Relaxed structures from a DFT study of the etch step (*Ge)GeCl3 + Cl(g) → *Ge• + GeCl4(g) (Cl• breaking the last Ge-Ge back bond; once the site has reacted with 2 Cl2) on Si0.5Ge0.5(100)-(2×1), with one Cl on each dimer atom

They can include metastable forms and reference structures, such as a clean host or a free molecule. Learned potentials proposed many of the starting structures, and made any amorphous part.

A slab (Cl12Ge28H16Si28), relaxed in r2SCAN+rVV10 with the first 32 atoms held:
84
Lattice="11.0667 0 0 0 11.0667 0 0 0 25" pbc="T T F"
H 3.596 0.844 6.008
H 9.13 0.837 6.005
H 4.705 1.918 6.013
H 10.255 1.961 6.027
H 0.814 3.578 6.035
H 6.37 3.603 6.013
H 1.926 4.693 6.019
H 7.489 4.716 6.039
H 9.122 6.337 6.039
H 3.593 6.367 6
H 4.722 7.495 6.027
H 10.248 7.492 6.04
H 0.82 9.111 6.042
H 6.348 9.117 6.04
H 1.931 10.231 6.012
H 7.464 10.232 6.009
Ge 2.767 0 6.954
Ge 8.3 0 6.954
Si 0 2.767 6.954
Ge 5.533 2.767 6.954
Ge 2.767 5.533 6.954
Si 8.3 5.533 6.954
Si 0 8.3 6.954
Si 5.533 8.3 6.954
Si 1.383 1.383 8.337
Ge 6.917 1.383 8.337
Si 4.15 4.15 8.337
Ge 9.683 4.15 8.337
Si 1.383 6.917 8.337
Si 6.917 6.917 8.337
Ge 4.15 9.683 8.337
Ge 9.683 9.683 8.337
Si 5.552 0.002 9.709
Si 2.795 2.776 9.653
Si 0.043 5.527 9.685
Ge 5.534 5.519 9.726
Ge 2.738 8.284 9.733
Si 8.256 8.301 9.705
Ge 11.032 0.054 9.756
Ge 8.318 2.739 9.782
Si 1.459 4.157 11
Ge 9.629 6.856 11.028
Si 1.348 9.693 11.035
Ge 4.17 1.381 11.064
Si 6.895 4.106 11.09
Si 9.673 1.404 11.238
Ge 4.174 6.939 11.192
Ge 6.925 9.741 11.158
Si 2.732 11.032 12.332
Si 0.151 2.788 12.352
Si 8.198 5.474 12.411
Ge 10.988 8.343 12.376
Ge 5.593 2.757 12.563
Ge 2.748 5.495 12.563
Si 5.531 8.384 12.557
Ge 8.284 0.046 12.757
Si 1.411 1.321 13.717
Ge 9.91 4.287 13.662
Ge 1.298 6.981 13.85
Si 6.948 6.954 13.765
Si 4.013 9.724 13.8
Ge 4.185 4.112 13.991
Si 9.735 9.644 13.969
Ge 6.729 1.329 14.279
Si 0.48 10.667 15.029
Ge 3.133 2.21 15.123
Cl 9.72 2.566 15.083
Si 5.685 5.582 15.148
Si 10.597 6.056 15.093
Ge 8.82 7.73 15.1
Ge 2.146 8.879 15.065
Si 4.727 0.34 15.216
Cl 7.322 4.708 16.067
Cl 4.655 6.6 16.573
Ge 7.432 1.869 16.689
Cl 0.179 0.129 16.975
Cl 2.313 2.836 17.015
Cl 10.971 5.406 16.979
Cl 4.643 10.464 17.035
Cl 7.885 10.834 17.001
Cl 8.307 7.806 17.198
Cl 2.08 8.339 17.168
Cl 5.552 2.415 17.66
Cl 8.79 2.724 18.145

A slab (Cl12Ge28H16Si28), relaxed in r2SCAN+rVV10 with the first 32 atoms held:
84
Lattice="11.0667 0 0 0 11.0667 0 0 0 30" pbc="T T F"
H 3.596 0.844 6.008
H 9.13 0.837 6.005
H 4.705 1.918 6.013
H 10.255 1.961 6.027
H 0.814 3.578 6.035
H 6.37 3.603 6.013
H 1.926 4.693 6.019
H 7.489 4.716 6.039
H 9.122 6.337 6.039
H 3.593 6.367 6
H 4.722 7.495 6.027
H 10.248 7.492 6.04
H 0.82 9.111 6.042
H 6.348 9.117 6.04
H 1.931 10.231 6.012
H 7.464 10.232 6.009
Ge 2.767 0 6.954
Ge 8.3 0 6.954
Si 0 2.767 6.954
Ge 5.533 2.767 6.954
Ge 2.767 5.533 6.954
Si 8.3 5.533 6.954
Si 0 8.3 6.954
Si 5.533 8.3 6.954
Si 1.383 1.383 8.337
Ge 6.917 1.383 8.337
Si 4.15 4.15 8.337
Ge 9.683 4.15 8.337
Si 1.383 6.917 8.337
Si 6.917 6.917 8.337
Ge 4.15 9.683 8.337
Ge 9.683 9.683 8.337
Si 5.552 0.003 9.708
Si 2.795 2.777 9.654
Si 0.043 5.527 9.685
Ge 5.533 5.517 9.727
Ge 2.737 8.283 9.732
Si 8.256 8.302 9.703
Ge 11.031 0.054 9.756
Ge 8.317 2.738 9.782
Si 1.459 4.158 11.001
Ge 9.628 6.857 11.026
Si 1.345 9.691 11.033
Ge 4.169 1.382 11.062
Si 6.894 4.104 11.09
Si 9.673 1.404 11.239
Ge 4.172 6.937 11.191
Ge 6.924 9.743 11.157
Si 2.728 11.033 12.328
Si 0.15 2.791 12.353
Si 8.197 5.475 12.409
Ge 10.985 8.344 12.376
Ge 5.591 2.756 12.563
Ge 2.748 5.496 12.564
Si 5.526 8.384 12.555
Ge 8.283 0.046 12.759
Si 1.41 1.322 13.716
Ge 9.906 4.288 13.663
Si 6.945 6.954 13.762
Si 4.006 9.724 13.795
Ge 1.295 6.983 13.851
Ge 4.184 4.112 13.991
Si 9.733 9.644 13.97
Ge 6.729 1.328 14.279
Si 0.475 10.67 15.03
Ge 3.132 2.21 15.122
Cl 9.715 2.567 15.084
Si 5.682 5.583 15.143
Si 10.594 6.056 15.094
Ge 8.816 7.731 15.103
Ge 2.139 8.882 15.064
Si 4.724 0.34 15.209
Cl 7.314 4.708 16.069
Cl 4.649 6.609 16.559
Ge 7.427 1.866 16.69
Cl 0.174 0.13 16.977
Cl 2.309 2.831 17.016
Cl 10.968 5.404 16.978
Cl 4.646 10.456 17.025
Cl 7.886 10.834 17.013
Cl 8.301 7.801 17.202
Cl 2.073 8.344 17.168
Cl 5.546 2.412 17.659
Cl 8.783 2.728 18.143

A slab (Cl13Ge28H16Si28, net moment 1 μB), relaxed in r2SCAN+rVV10 with the first 32 atoms held:
85
Lattice="11.0667 0 0 0 11.0667 0 0 0 30" pbc="T T F"
H 3.596 0.844 6.008
H 9.13 0.837 6.005
H 4.705 1.918 6.013
H 10.255 1.961 6.027
H 0.814 3.578 6.035
H 6.37 3.603 6.013
H 1.926 4.693 6.019
H 7.489 4.716 6.039
H 9.122 6.337 6.039
H 3.593 6.367 6
H 4.722 7.495 6.027
H 10.248 7.492 6.04
H 0.82 9.111 6.042
H 6.348 9.117 6.04
H 1.931 10.231 6.012
H 7.464 10.232 6.009
Ge 2.767 0 6.954
Ge 8.3 0 6.954
Si 0 2.767 6.954
Ge 5.533 2.767 6.954
Ge 2.767 5.533 6.954
Si 8.3 5.533 6.954
Si 0 8.3 6.954
Si 5.533 8.3 6.954
Si 1.383 1.383 8.337
Ge 6.917 1.383 8.337
Si 4.15 4.15 8.337
Ge 9.683 4.15 8.337
Si 1.383 6.917 8.337
Si 6.917 6.917 8.337
Ge 4.15 9.683 8.337
Ge 9.683 9.683 8.337
Si 5.55 0.004 9.711
Si 2.796 2.775 9.655
Si 0.043 5.526 9.684
Ge 5.533 5.519 9.726
Ge 2.738 8.285 9.731
Si 8.255 8.302 9.703
Ge 11.031 0.054 9.758
Ge 8.317 2.739 9.783
Si 1.459 4.155 10.999
Ge 9.628 6.855 11.023
Si 1.35 9.693 11.035
Ge 4.169 1.383 11.072
Si 6.893 4.106 11.091
Si 9.668 1.402 11.239
Ge 4.174 6.942 11.19
Ge 6.922 9.741 11.157
Si 0.148 2.787 12.349
Si 2.734 11.029 12.34
Si 8.199 5.475 12.407
Ge 10.988 8.34 12.369
Ge 5.591 2.765 12.573
Ge 2.747 5.5 12.558
Si 5.532 8.383 12.559
Ge 8.277 0.043 12.761
Si 1.403 1.318 13.718
Ge 9.906 4.284 13.656
Ge 1.293 6.978 13.845
Si 6.954 6.954 13.764
Si 4.01 9.712 13.811
Ge 4.189 4.137 13.996
Si 9.736 9.64 13.959
Ge 6.724 1.331 14.291
Si 0.472 10.663 15.032
Ge 3.116 2.242 15.11
Cl 9.682 2.555 15.057
Si 10.595 6.046 15.09
Ge 8.828 7.727 15.099
Ge 2.136 8.869 15.073
Si 4.697 0.362 15.207
Si 5.693 5.599 15.162
Cl 7.327 4.697 16.057
Cl 4.696 6.633 16.591
Ge 7.389 1.842 16.728
Cl 0.123 0.108 16.973
Cl 2.288 2.826 17.009
Cl 10.963 5.39 16.973
Cl 4.465 10.549 17.056
Cl 7.754 10.799 17.055
Cl 8.325 7.806 17.192
Cl 2.062 8.306 17.165
Cl 5.525 2.452 17.672
Cl 8.791 2.685 18.136
Cl 5.629 9.103 19.285

A slab (Cl13Ge28H16Si28, net moment 1 μB), relaxed in r2SCAN+rVV10 with the first 32 atoms held:
85
Lattice="11.0667 0 0 0 11.0667 0 0 0 30" pbc="T T F"
H 3.596 0.844 6.008
H 9.13 0.837 6.005
H 4.705 1.918 6.013
H 10.255 1.961 6.027
H 0.814 3.578 6.035
H 6.37 3.603 6.013
H 1.926 4.693 6.019
H 7.489 4.716 6.039
H 9.122 6.337 6.039
H 3.593 6.367 6
H 4.722 7.495 6.027
H 10.248 7.492 6.04
H 0.82 9.111 6.042
H 6.348 9.117 6.04
H 1.931 10.231 6.012
H 7.464 10.232 6.009
Ge 2.767 0 6.954
Ge 8.3 0 6.954
Si 0 2.767 6.954
Ge 5.533 2.767 6.954
Ge 2.767 5.533 6.954
Si 8.3 5.533 6.954
Si 0 8.3 6.954
Si 5.533 8.3 6.954
Si 1.383 1.383 8.337
Ge 6.917 1.383 8.337
Si 4.15 4.15 8.337
Ge 9.683 4.15 8.337
Si 1.383 6.917 8.337
Si 6.917 6.917 8.337
Ge 4.15 9.683 8.337
Ge 9.683 9.683 8.337
Si 5.551 0.002 9.709
Si 2.794 2.777 9.654
Si 0.043 5.527 9.685
Ge 5.533 5.519 9.726
Ge 2.738 8.283 9.732
Si 8.256 8.301 9.704
Ge 11.032 0.054 9.756
Ge 8.318 2.739 9.782
Si 1.459 4.158 11.002
Ge 9.629 6.855 11.028
Si 1.348 9.693 11.034
Ge 4.167 1.38 11.063
Si 6.895 4.106 11.089
Si 9.674 1.406 11.237
Ge 4.173 6.939 11.193
Ge 6.923 9.741 11.157
Si 2.73 11.032 12.333
Si 0.151 2.789 12.354
Si 8.198 5.473 12.411
Ge 10.991 8.341 12.375
Ge 5.59 2.759 12.56
Ge 2.749 5.495 12.566
Si 5.529 8.384 12.558
Ge 8.286 0.045 12.754
Si 1.409 1.321 13.718
Ge 9.91 4.288 13.664
Si 6.947 6.953 13.764
Si 4.01 9.724 13.8
Ge 1.298 6.981 13.854
Ge 4.186 4.111 13.996
Si 9.736 9.643 13.965
Ge 6.718 1.321 14.272
Si 0.477 10.667 15.032
Ge 3.13 2.21 15.127
Cl 9.711 2.566 15.082
Si 10.595 6.058 15.097
Ge 8.818 7.731 15.1
Ge 2.145 8.88 15.07
Si 4.72 0.337 15.223
Si 5.683 5.586 15.151
Cl 7.327 4.717 16.074
Cl 4.659 6.605 16.575
Ge 7.411 1.925 16.687
Cl 0.172 0.124 16.977
Cl 2.298 2.843 17.01
Cl 10.96 5.414 16.985
Cl 4.669 10.461 17.037
Cl 7.89 10.849 16.953
Cl 8.299 7.833 17.19
Cl 2.089 8.346 17.171
Cl 5.532 2.426 17.66
Cl 8.781 2.72 18.151
Cl 7.352 10.416 19.56

A slab (Cl13Ge28H16Si28, net moment 1 μB), relaxed in r2SCAN+rVV10 with the first 32 atoms held:
85
Lattice="11.0667 0 0 0 11.0667 0 0 0 30" pbc="T T F"
H 3.596 0.844 6.008
H 9.13 0.837 6.005
H 4.705 1.918 6.013
H 10.255 1.961 6.027
H 0.814 3.578 6.035
H 6.37 3.603 6.013
H 1.926 4.693 6.019
H 7.489 4.716 6.039
H 9.122 6.337 6.039
H 3.593 6.367 6
H 4.722 7.495 6.027
H 10.248 7.492 6.04
H 0.82 9.111 6.042
H 6.348 9.117 6.04
H 1.931 10.231 6.012
H 7.464 10.232 6.009
Ge 2.767 0 6.954
Ge 8.3 0 6.954
Si 0 2.767 6.954
Ge 5.533 2.767 6.954
Ge 2.767 5.533 6.954
Si 8.3 5.533 6.954
Si 0 8.3 6.954
Si 5.533 8.3 6.954
Si 1.383 1.383 8.337
Ge 6.917 1.383 8.337
Si 4.15 4.15 8.337
Ge 9.683 4.15 8.337
Si 1.383 6.917 8.337
Si 6.917 6.917 8.337
Ge 4.15 9.683 8.337
Ge 9.683 9.683 8.337
Si 5.552 0.002 9.709
Si 2.794 2.776 9.654
Si 0.042 5.528 9.685
Ge 5.533 5.518 9.726
Ge 2.738 8.284 9.733
Si 8.256 8.301 9.704
Ge 11.031 0.054 9.756
Ge 8.318 2.738 9.782
Si 1.457 4.158 11
Ge 9.63 6.857 11.029
Si 1.346 9.693 11.035
Ge 4.169 1.381 11.064
Si 6.895 4.105 11.089
Si 9.674 1.404 11.239
Ge 4.173 6.938 11.191
Ge 6.924 9.741 11.158
Si 2.73 11.032 12.33
Si 0.151 2.789 12.353
Si 8.198 5.474 12.409
Ge 10.988 8.344 12.379
Ge 5.593 2.759 12.563
Ge 2.745 5.497 12.562
Si 5.531 8.382 12.557
Ge 8.285 0.044 12.758
Si 1.41 1.32 13.717
Ge 9.909 4.289 13.661
Si 6.949 6.952 13.765
Si 4.007 9.719 13.795
Ge 1.296 6.982 13.854
Ge 4.183 4.115 13.988
Si 9.735 9.643 13.974
Ge 6.72 1.32 14.277
Si 0.479 10.668 15.033
Ge 3.134 2.212 15.121
Cl 9.709 2.562 15.075
Si 5.678 5.587 15.144
Si 10.596 6.053 15.098
Ge 8.818 7.727 15.105
Ge 2.144 8.879 15.072
Si 4.72 0.334 15.21
Cl 7.298 4.696 16.077
Cl 4.648 6.613 16.561
Ge 7.466 1.847 16.691
Cl 0.184 0.137 16.976
Cl 2.329 2.838 17.019
Cl 10.974 5.404 16.981
Cl 4.652 10.48 17.033
Cl 7.897 10.817 16.998
Cl 8.299 7.797 17.2
Cl 2.09 8.354 17.177
Cl 5.566 2.419 17.697
Cl 8.8 2.719 18.146
Cl 5.782 1.032 20.003

A slab (Cl9Ge27H16Si28), relaxed in r2SCAN+rVV10 with the first 32 atoms held:
80
Lattice="11.0667 0 0 0 11.0667 0 0 0 30" pbc="T T F"
H 3.596 0.844 6.008
H 9.13 0.837 6.005
H 4.705 1.918 6.013
H 10.255 1.961 6.027
H 0.814 3.578 6.035
H 6.37 3.603 6.013
H 1.926 4.693 6.019
H 7.489 4.716 6.039
H 9.122 6.337 6.039
H 3.593 6.367 6
H 4.722 7.495 6.027
H 10.248 7.492 6.04
H 0.82 9.111 6.042
H 6.348 9.117 6.04
H 1.931 10.231 6.012
H 7.464 10.232 6.009
Ge 2.767 0 6.954
Ge 8.3 0 6.954
Si 0 2.767 6.954
Ge 5.533 2.767 6.954
Ge 2.767 5.533 6.954
Si 8.3 5.533 6.954
Si 0 8.3 6.954
Si 5.533 8.3 6.954
Si 1.383 1.383 8.337
Ge 6.917 1.383 8.337
Si 4.15 4.15 8.337
Ge 9.683 4.15 8.337
Si 1.383 6.917 8.337
Si 6.917 6.917 8.337
Ge 4.15 9.683 8.337
Ge 9.683 9.683 8.337
Si 2.741 2.804 9.661
Si 0.041 5.52 9.693
Ge 5.527 5.541 9.727
Ge 2.748 8.285 9.742
Si 8.264 8.28 9.67
Si 5.536 11.059 9.704
Ge 0.006 0.04 9.764
Ge 8.331 2.742 9.777
Ge 4.132 1.4 11.013
Ge 9.654 6.883 11.01
Si 1.391 4.152 11.085
Si 6.937 4.164 11.058
Ge 6.87 9.628 11.099
Si 1.402 9.702 11.083
Si 9.711 1.4 11.215
Ge 4.149 6.928 11.231
Si 2.779 0.003 12.389
Ge 5.56 2.805 12.405
Si 8.254 5.526 12.399
Ge 11.057 8.303 12.385
Si 0.084 2.792 12.5
Ge 8.314 10.981 12.521
Ge 2.712 5.498 12.617
Si 5.519 8.331 12.64
Si 1.435 1.337 13.796
Ge 6.772 1.252 13.827
Ge 9.787 4.307 13.775
Si 6.965 6.872 13.843
Si 9.742 9.626 13.865
Si 4.083 9.792 13.895
Ge 4.22 4.108 13.957
Ge 1.279 6.974 13.988
Cl 8.468 2.509 14.879
Si 0.376 10.719 15.022
Ge 3.255 2.199 15.13
Ge 8.797 7.795 15.101
Ge 2.132 9.007 15.13
Si 4.979 0.457 15.184
Si 5.629 5.541 15.241
Si 10.519 6.055 15.202
Cl 4.403 6.822 16.268
Cl 6.694 4.555 16.684
Cl 10.843 0.275 16.883
Cl 2.692 2.734 17.149
Cl 10.952 5.476 17.114
Cl 8.171 8.325 17.105
Cl 5.542 11.035 17.086
Cl 2.327 8.879 17.295

A slab (Cl9Ge27H16Si28, net moment 1 μB), relaxed in r2SCAN+rVV10 with the first 32 atoms held:
80
Lattice="11.0667 0 0 0 11.0667 0 0 0 30" pbc="T T F"
H 3.596 0.844 6.008
H 9.13 0.837 6.005
H 4.705 1.918 6.013
H 10.255 1.961 6.027
H 0.814 3.578 6.035
H 6.37 3.603 6.013
H 1.926 4.693 6.019
H 7.489 4.716 6.039
H 9.122 6.337 6.039
H 3.593 6.367 6
H 4.722 7.495 6.027
H 10.248 7.492 6.04
H 0.82 9.111 6.042
H 6.348 9.117 6.04
H 1.931 10.231 6.012
H 7.464 10.232 6.009
Ge 2.767 0 6.954
Ge 8.3 0 6.954
Si 0 2.767 6.954
Ge 5.533 2.767 6.954
Ge 2.767 5.533 6.954
Si 8.3 5.533 6.954
Si 0 8.3 6.954
Si 5.533 8.3 6.954
Si 1.383 1.383 8.337
Ge 6.917 1.383 8.337
Si 4.15 4.15 8.337
Ge 9.683 4.15 8.337
Si 1.383 6.917 8.337
Si 6.917 6.917 8.337
Ge 4.15 9.683 8.337
Ge 9.683 9.683 8.337
Si 2.749 2.798 9.652
Si 0.036 5.523 9.691
Ge 5.528 5.543 9.721
Ge 2.748 8.287 9.739
Si 8.265 8.274 9.7
Si 5.542 11.055 9.709
Ge 0 0.045 9.76
Ge 8.331 2.743 9.776
Ge 4.121 1.386 11.009
Si 6.915 4.147 11.05
Si 1.41 4.16 11.052
Ge 9.645 6.849 11.052
Si 1.393 9.702 11.071
Ge 6.897 9.665 11.134
Si 9.714 1.408 11.214
Ge 4.162 6.942 11.218
Ge 5.548 2.791 12.405
Si 8.22 5.46 12.443
Ge 11.042 8.324 12.386
Si 2.771 11.056 12.393
Si 0.121 2.792 12.458
Ge 8.301 0.004 12.59
Ge 2.71 5.519 12.586
Si 5.532 8.34 12.635
Si 1.435 1.337 13.798
Ge 9.843 4.255 13.805
Si 6.956 6.868 13.847
Ge 6.822 1.407 13.925
Ge 4.184 4.114 13.917
Si 9.732 9.651 13.872
Si 4.093 9.788 13.896
Ge 1.317 7.021 13.961
Si 0.399 10.698 15.035
Si 5.007 0.479 15.149
Ge 3.256 2.203 15.119
Ge 8.801 7.799 15.093
Ge 2.171 9 15.136
Si 5.621 5.501 15.209
Si 10.571 6.091 15.174
Cl 9.289 2.679 15.267
Cl 4.466 6.717 16.378
Cl 6.752 4.354 16.473
Cl 10.926 0.142 16.944
Cl 2.685 2.739 17.135
Cl 10.966 5.519 17.091
Cl 8.186 8.278 17.111
Cl 5.491 11.032 17.072
Cl 2.36 8.806 17.291
